Relaxed structures from a DFT study of these cases:
- Hf (P63/mmc)
- pseudomorphic Hf on bare TiC(100)

They can include metastable forms and reference structures, such as a clean host or a free molecule. Learned potentials proposed many of the starting structures, and made any amorphous part.

Whole layers (C4HfTi4, net moment 1.4 μB), relaxed in r2SCAN+rVV10 with the first 4 atoms held:
9
Lattice="2.5421 -1.6947 0 1.6947 2.5421 0 0 0 28.5" pbc="T T F"
Ti 0 0 2
C 2.118 0.424 2
C 0 0 4.16
Ti 2.118 0.424 4.16
Ti 0 0 6.298
C 2.118 0.424 6.326
Ti 2.118 0.424 8.392
C 0 0 8.545
Hf 0 0 10.719

Whole layers (C4HfTi4, net moment 1.4 μB), relaxed in r2SCAN+rVV10 with the first 4 atoms held:
9
Lattice="2.5421 -1.6947 0 1.6947 2.5421 0 0 0 28.5" pbc="T T F"
Ti 0 0 2
C 2.118 0.424 2
C 0 0 4.16
Ti 2.118 0.424 4.16
Ti 0 0 6.28
C 2.118 0.424 6.321
Ti 2.118 0.424 8.368
C 0 0 8.686
Hf 2.118 0.424 11.051

Whole layers (C4HfTi4, net moment 0.5 μB), relaxed in r2SCAN+rVV10 with the first 4 atoms held:
9
Lattice="2.5421 -1.6947 0 1.6947 2.5421 0 0 0 28.5" pbc="T T F"
Ti 0 0 2
C 2.118 0.424 2
C 0 0 4.16
Ti 2.118 0.424 4.16
Ti 0 0 6.278
C 2.119 0.424 6.326
Ti 2.118 0.423 8.368
C 0 0 8.773
Hf 2.965 1.694 10.729

Whole layers (C4HfTi4, net moment 0.3 μB), relaxed in PBEsol with the first 4 atoms held:
9
Lattice="2.5421 -1.6947 0 1.6947 2.5421 0 0 0 28.5" pbc="T T F"
Ti 0 0 2
C 2.118 0.424 2
C 0 0 4.16
Ti 2.118 0.424 4.16
Ti 0 0 6.279
C 2.118 0.424 6.299
Ti 2.118 0.424 8.343
C 0 0 8.5
Hf 0 0 10.665

Whole layers (C4HfTi4, net moment 0.2 μB), relaxed in rev-vdW-DF2 with the first 4 atoms held:
9
Lattice="2.5421 -1.6947 0 1.6947 2.5421 0 0 0 28.5" pbc="T T F"
Ti 0 0 2
C 2.118 0.424 2
C 0 0 4.16
Ti 2.118 0.424 4.16
Ti 0 0 6.296
C 2.118 0.424 6.319
Ti 2.118 0.424 8.377
C 0 0 8.54
Hf 0 0 10.726

Whole layers (C4HfTi4, net moment 0.5 μB), relaxed in RPBE with the first 4 atoms held:
9
Lattice="2.5421 -1.6947 0 1.6947 2.5421 0 0 0 28.5" pbc="T T F"
Ti 0 0 2
C 2.118 0.424 2
C 0 0 4.16
Ti 2.118 0.424 4.16
Ti 0 0 6.325
C 2.118 0.424 6.352
Ti 2.118 0.424 8.437
C 0 0 8.607
Hf 0 0 10.816

Whole layers (C4Hf2Ti4, net moment 0.4 μB), relaxed in r2SCAN+rVV10 with the first 4 atoms held:
10
Lattice="2.5421 -1.6947 0 1.6947 2.5421 0 0 0 28.5" pbc="T T F"
Ti 0 0 2
C 2.118 0.424 2
C 0 0 4.16
Ti 2.118 0.424 4.16
Ti 0 0 6.285
C 2.118 0.424 6.33
Ti 2.118 0.424 8.384
C 0 0 8.556
Hf 0 0 10.833
Hf 2.118 0.424 12.915

Whole layers (C4Hf2Ti4, net moment 0.6 μB), relaxed in r2SCAN+rVV10 with the first 4 atoms held:
10
Lattice="2.5421 -1.6947 0 1.6947 2.5421 0 0 0 28.5" pbc="T T F"
Ti 0 0 2
C 2.118 0.424 2
C 0 0 4.16
Ti 2.118 0.424 4.16
Ti 0 0 6.28
C 2.118 0.424 6.328
Ti 2.118 0.424 8.36
C 0 0 8.682
Hf 1.271 -0.848 10.859
Hf 0.847 1.271 12.978

Whole layers (C4Hf2Ti4, net moment 0.5 μB), relaxed in r2SCAN+rVV10 with the first 4 atoms held:
10
Lattice="2.5421 -1.6947 0 1.6947 2.5421 0 0 0 28.5" pbc="T T F"
Ti 0 0 2
C 2.118 0.424 2
C 0 0 4.16
Ti 2.118 0.424 4.16
Ti 0 0 6.27
C 2.118 0.424 6.333
Ti 2.118 0.424 8.358
C 0 0 8.652
Hf 2.118 0.424 11.184
Hf 0 0 13.198

Whole layers (C4Hf2Ti4, net moment 0.4 μB), relaxed in PBEsol with the first 4 atoms held:
10
Lattice="2.5421 -1.6947 0 1.6947 2.5421 0 0 0 28.5" pbc="T T F"
Ti 0 0 2
C 2.118 0.424 2
C 0 0 4.16
Ti 2.118 0.424 4.16
Ti 0 0 6.269
C 2.118 0.424 6.304
Ti 2.118 0.424 8.347
C 0 0 8.51
Hf 0 0 10.772
Hf 2.118 0.424 12.835

Whole layers (C4Hf2Ti4, net moment 0.4 μB), relaxed in rev-vdW-DF2 with the first 4 atoms held:
10
Lattice="2.5421 -1.6947 0 1.6947 2.5421 0 0 0 28.5" pbc="T T F"
Ti 0 0 2
C 2.118 0.424 2
C 0 0 4.16
Ti 2.118 0.424 4.16
Ti 0 0 6.286
C 2.118 0.424 6.325
Ti 2.118 0.424 8.382
C 0 0 8.55
Hf 0 0 10.83
Hf 2.118 0.424 12.916

Whole layers (C4Hf2Ti4, net moment 0.4 μB), relaxed in RPBE with the first 4 atoms held:
10
Lattice="2.5421 -1.6947 0 1.6947 2.5421 0 0 0 28.5" pbc="T T F"
Ti 0 0 2
C 2.118 0.424 2
C 0 0 4.16
Ti 2.118 0.424 4.16
Ti 0 0 6.314
C 2.118 0.424 6.359
Ti 2.118 0.424 8.442
C 0 0 8.621
Hf 0 0 10.934
Hf 2.118 0.424 13.069

Whole layers (C4Hf3Ti4, net moment 0.6 μB), relaxed in r2SCAN+rVV10 with the first 4 atoms held:
11
Lattice="2.5421 -1.6947 0 1.6947 2.5421 0 0 0 28.5" pbc="T T F"
Ti 0 0 2
C 2.118 0.424 2
C 0 0 4.16
Ti 2.118 0.424 4.16
Ti 0 0 6.295
C 2.118 0.424 6.328
Ti 2.118 0.424 8.392
C 0 0 8.542
Hf 0 0 10.809
Hf 2.118 0.424 13.059
Hf 0 0 15.204

Whole layers (C4Hf3Ti4, net moment 0.6 μB), relaxed in r2SCAN+rVV10 with the first 4 atoms held:
11
Lattice="2.5421 -1.6947 0 1.6947 2.5421 0 0 0 28.5" pbc="T T F"
Ti 0 0 2
C 2.118 0.424 2
C 0 0 4.16
Ti 2.118 0.424 4.16
Ti 0 0 6.279
C 2.118 0.424 6.325
Ti 2.118 0.423 8.363
C 0 0 8.72
Hf 1.271 -0.847 10.78
Hf 0.847 1.271 13.119
Hf 1.271 -0.847 15.238

Whole layers (C4Hf3Ti4, net moment 0.5 μB), relaxed in PBEsol with the first 4 atoms held:
11
Lattice="2.5421 -1.6947 0 1.6947 2.5421 0 0 0 28.5" pbc="T T F"
Ti 0 0 2
C 2.118 0.424 2
C 0 0 4.16
Ti 2.118 0.424 4.16
Ti 0 0 6.276
C 2.118 0.424 6.302
Ti 2.118 0.424 8.352
C 0 0 8.498
Hf 0 0 10.747
Hf 2.118 0.424 12.983
Hf 0 0 15.082

Whole layers (C4Hf3Ti4, net moment 0.5 μB), relaxed in rev-vdW-DF2 with the first 4 atoms held:
11
Lattice="2.5421 -1.6947 0 1.6947 2.5421 0 0 0 28.5" pbc="T T F"
Ti 0 0 2
C 2.118 0.424 2
C 0 0 4.16
Ti 2.118 0.424 4.16
Ti 0 0 6.294
C 2.118 0.424 6.323
Ti 2.118 0.424 8.389
C 0 0 8.537
Hf 0 0 10.806
Hf 2.118 0.424 13.074
Hf 0 0 15.201

Whole layers (C4Hf3Ti4, net moment 0.5 μB), relaxed in RPBE with the first 4 atoms held:
11
Lattice="2.5421 -1.6947 0 1.6947 2.5421 0 0 0 28.5" pbc="T T F"
Ti 0 0 2
C 2.118 0.424 2
C 0 0 4.16
Ti 2.118 0.424 4.16
Ti 0 0 6.323
C 2.118 0.424 6.357
Ti 2.118 0.424 8.449
C 0 0 8.608
Hf 0 0 10.907
Hf 2.118 0.424 13.239
Hf 0 0 15.43
